Relaxed structures from a DFT study of these cases:
- rutile TiO2 with 1 La for Ti and 1 P for Ti in 8 formula units; lowest arrangement found, stress-free
- anatase TiO2 with 1 La for Ti and 1 P for Ti in 8 formula units; lowest arrangement found, stress-free
- α-PbO2-type TiO2 with 1 La for Ti and 1 P for Ti in 8 formula units; lowest arrangement found, stress-free

They can include metastable forms, forms that only their symmetry keeps from distorting, and reference structures, such as a clean host or a free molecule. Many lattices were held, and may come from another functional. Learned potentials proposed many of the starting structures, and made any amorphous part.

A crystal, started in the rutile structure (1 La, 16 O, 1 P and 6 Ti atoms), relaxed in PBEsol with the lattice free:
24
Lattice="4.2027 4.9057 -0.1672 5.2133 -5.9421 0.1521 -4.6914 0.7131 -5.7511" pbc="T T T"
O 1.392 1.842 -5.61
O -1.073 -1.266 -5.542
O 4.164 0.312 -4.447
Ti 1.935 3.068 -4.353
La 1.417 -2.487 -4.283
O 0.671 4.436 -4.341
O -1.055 1.352 -4.214
O 0.791 -0.165 -3.888
O 3.27 2.68 -3.165
P -0.074 0.907 -3.132
Ti 4.846 -0.601 -2.9
O 0.927 2.077 -2.8
O 3.395 -1.819 -2.73
O 1.764 -3.889 -2.468
O -0.736 0.432 -1.838
Ti 2.575 1.98 -1.53
O 3.723 0.536 -1.364
Ti 2.495 -2.634 -1.313
O 5.63 -1.214 -1.235
O 1.174 -1.503 -1.142
O 1.282 1.166 -0.405
O 2.821 3.275 -0.322
Ti 4.298 4.633 -0.338
Ti 4.736 -0.281 -0.035

A crystal, started in the rutile structure (1 La, 16 O, 1 P and 6 Ti atoms), relaxed in r2SCAN+rVV10 with the lattice free:
24
Lattice="4.1967 4.9246 -0.1718 5.0973 -5.8732 0.1187 -4.6072 0.6547 -5.751" pbc="T T T"
O 1.42 1.82 -5.633
O -1.008 -1.325 -5.544
O 4.09 0.327 -4.48
Ti 1.963 3.048 -4.368
O 0.741 4.436 -4.36
La 1.416 -2.465 -4.303
O -1.05 1.363 -4.248
O 0.779 -0.141 -3.878
O 3.272 2.703 -3.153
P -0.094 0.933 -3.15
Ti 4.79 -0.561 -2.927
O 0.911 2.091 -2.824
O 3.392 -1.834 -2.744
O 1.72 -3.88 -2.479
O -0.759 0.471 -1.861
Ti 2.547 1.992 -1.538
O 3.672 0.531 -1.401
Ti 2.476 -2.637 -1.324
O 1.181 -1.472 -1.162
O 5.594 -1.183 -1.243
O 1.253 1.188 -0.412
Ti 4.273 4.663 -0.353
O 2.842 3.276 -0.328
Ti 4.695 -0.256 -0.051

A crystal, started in the rutile structure (1 La, 16 O, 1 P and 6 Ti atoms), relaxed in LDA with the lattice free:
24
Lattice="4.1576 4.8856 -0.1637 4.9996 -5.7839 0.1105 -4.5389 0.6199 -5.7107" pbc="T T T"
O 1.415 1.777 -5.59
O -0.975 -1.343 -5.511
O 4.039 0.376 -4.432
La 1.392 -2.456 -4.267
Ti 1.955 3.008 -4.341
O 0.741 4.386 -4.346
O -1.054 1.343 -4.239
O 0.767 -0.163 -3.865
P -0.1 0.913 -3.133
O 3.255 2.704 -3.119
Ti 4.715 -0.534 -2.9
O 0.92 2.065 -2.819
O 3.327 -1.802 -2.732
O 1.685 -3.844 -2.449
O -0.759 0.463 -1.837
Ti 2.514 2.004 -1.524
O 3.618 0.54 -1.392
Ti 2.443 -2.61 -1.312
O 5.52 -1.163 -1.256
O 1.154 -1.455 -1.134
O 1.228 1.194 -0.423
O 2.795 3.275 -0.304
Ti 4.224 4.634 -0.325
Ti 4.635 -0.248 -0.052

A crystal, started in the columbite structure (1 La, 16 O, 1 P and 6 Ti atoms), loosely relaxed in PBEsol with the lattice free:
24
Lattice="-0.0349 -0.1394 5.042 4.5588 5.4707 -0.1891 -4.9706 5.8105 -0.1241" pbc="T T T"
O -1.242 2.128 0.203
O -1.315 4.912 0.34
O -1.579 7.763 0.291
O 4.102 5.248 0.404
P 0.027 1.273 0.518
Ti -0.374 6.501 1.134
La 2.26 4.098 1.339
Ti -2.506 3.747 1.359
O 0.839 1.905 1.614
O 1.007 7.609 1.867
O 0.432 5.07 2.18
O -3.609 4.817 2.253
O -1.529 6.429 2.744
O -1.48 3.293 2.902
O 3.006 5.866 2.879
O -1.387 9.071 3.018
Ti 2.014 7.128 3.457
Ti -0.008 10.107 3.614
Ti -2.395 7.607 3.716
Ti -0.21 4.441 3.793
O 1.183 3.379 4.176
O -4.05 6.637 4.168
O 0.989 8.922 4.523
O 0.744 6.066 4.637

A crystal, started in the columbite structure (1 La, 16 O, 1 P and 6 Ti atoms), loosely relaxed in PBEsol with the lattice free:
24
Lattice="0.0208 -0.0411 4.8915 4.6786 5.6465 -0.0267 -4.7791 5.7294 -0.0655" pbc="T T T"
O -1.665 7.873 -0.062
O -1.679 2.33 0.271
O 3.528 4.897 0.285
O -1.203 5.022 0.406
Ti -2.532 3.847 1.112
Ti 2.491 3.761 1.142
La 0.058 1.335 1.233
Ti 0.155 6.314 1.29
O -3.645 4.992 1.968
O 1.118 7.733 1.978
O 1.037 4.921 2.129
O -1.102 9.352 2.475
O 1.801 2.194 2.56
O -1.294 3.385 2.728
O -1.171 6.253 2.893
O 3.5 6.293 3.075
Ti -0.06 10.322 3.516
P -2.277 7.09 3.606
Ti 2.202 7.436 3.582
Ti -0.105 4.455 3.775
O -3.408 6.209 4.199
O 1.076 9.168 4.398
O 0.95 6.217 4.523
O 0.912 3.43 4.821

A crystal, started in the columbite structure (1 La, 16 O, 1 P and 6 Ti atoms), loosely relaxed in PBEsol with the lattice free:
24
Lattice="-0.0187 -0.1105 4.9968 4.5123 5.3996 -0.1465 -5.1474 5.9149 -0.1151" pbc="T T T"
O -1.366 4.976 0.321
O 3.906 5.272 0.307
O -1.686 7.806 0.324
O -1.483 2.209 0.387
P -0.594 1.235 1.246
Ti -0.565 6.523 1.182
Ti -2.585 3.847 1.31
La 2.198 3.919 1.346
O 0.73 1.874 1.588
O 0.866 7.633 1.954
O -3.823 4.822 2.087
O 0.438 5.064 2.125
O 3.11 6.208 2.402
O -1.546 6.526 2.711
O -1.571 3.45 2.899
O -1.615 9.269 3.059
Ti 1.789 7.308 3.499
Ti -0.109 10.185 3.632
Ti -0.184 4.479 3.742
Ti -2.598 7.629 3.738
O -3.866 6.442 4.002
O 1.126 3.317 4.11
O 0.916 8.86 4.445
O 0.741 6.119 4.53

A crystal, started in the columbite structure (1 La, 16 O, 1 P and 6 Ti atoms), relaxed in PBEsol with the lattice free:
24
Lattice="-0.1801 -0.1234 4.8632 5.7236 6.139 -0.3054 -4.7093 5.2999 0.0289" pbc="T T T"
O 4.544 5.228 0.09
O -1.392 1.947 0.419
O 0.014 7.51 0.476
O -1.18 4.609 0.585
P 1.411 6.872 0.768
Ti -0.954 9.06 0.775
Ti -2.43 3.636 1.196
Ti -0.135 0.886 1.369
O 1.313 5.505 1.432
O 2.149 7.893 1.657
O -3.823 4.675 2.193
O 0.847 2.171 2.27
O -0.568 9.242 2.522
O 4.417 6.594 2.562
O -1.66 3.143 2.865
O -1.354 6.198 3.081
Ti 0.73 10.301 3.344
La 0.151 4.551 3.415
Ti 3.237 7.811 3.358
Ti -2.829 6.816 3.698
O 1.877 6.531 4.23
O 1.992 9.205 4.161
O 2.05 3.11 4.629
O -3.998 5.733 4.696

A crystal, started in the columbite structure (1 La, 16 O, 1 P and 6 Ti atoms), loosely relaxed in r2SCAN+rVV10 with the lattice free:
24
Lattice="-0.1707 -0.1145 4.8715 5.69 6.0899 -0.286 -4.7027 5.2773 0.0293" pbc="T T T"
O 4.496 5.172 0.124
O -1.378 1.975 0.405
O -0.001 7.428 0.502
O -1.216 4.649 0.558
P 1.399 6.82 0.79
Ti -0.985 8.976 0.816
Ti -2.438 3.659 1.187
Ti -0.139 0.906 1.37
O 1.338 5.451 1.44
O 2.115 7.847 1.674
O -3.813 4.683 2.218
O 0.863 2.172 2.277
O 4.375 6.547 2.58
O -0.6 9.16 2.568
O -1.654 3.146 2.847
O -1.318 6.184 3.043
Ti 3.211 7.781 3.376
Ti 0.684 10.241 3.38
La 0.189 4.517 3.46
Ti -2.797 6.747 3.688
O 1.96 9.151 4.188
O 1.872 6.497 4.265
O 2.046 3.051 4.655
O -3.998 5.704 4.713

A crystal, started in the columbite structure (1 La, 16 O, 1 P and 6 Ti atoms), loosely relaxed in LDA with the lattice free:
24
Lattice="-0.2423 0.0617 4.7298 5.655 5.3515 -0.159 -5.0899 5.0401 0.2694" pbc="T T T"
O -1.052 2.147 0.226
O -4.177 5.488 0.322
O 4.516 4.425 0.439
O 0.001 6.818 0.451
P 1.218 6.058 1.069
Ti -2.8 4.359 1.246
Ti -1.345 7.758 1.263
Ti -0.404 0.908 1.488
O 0.702 4.683 1.508
O -2.07 6.092 2.152
O 1.698 6.875 2.236
O 0.581 2.155 2.436
O -2.005 3.249 2.572
O -4.2 4.717 2.661
O 4.165 5.86 2.777
O -0.846 8.261 2.936
Ti 3.019 7.277 3.567
Ti -3.165 6.241 3.662
La 0.038 4.003 3.768
Ti 0.197 9.369 3.902
O 2.105 2.732 4.485
O -2.001 5.02 4.605
O 1.95 5.864 4.644
O 1.81 8.486 4.589
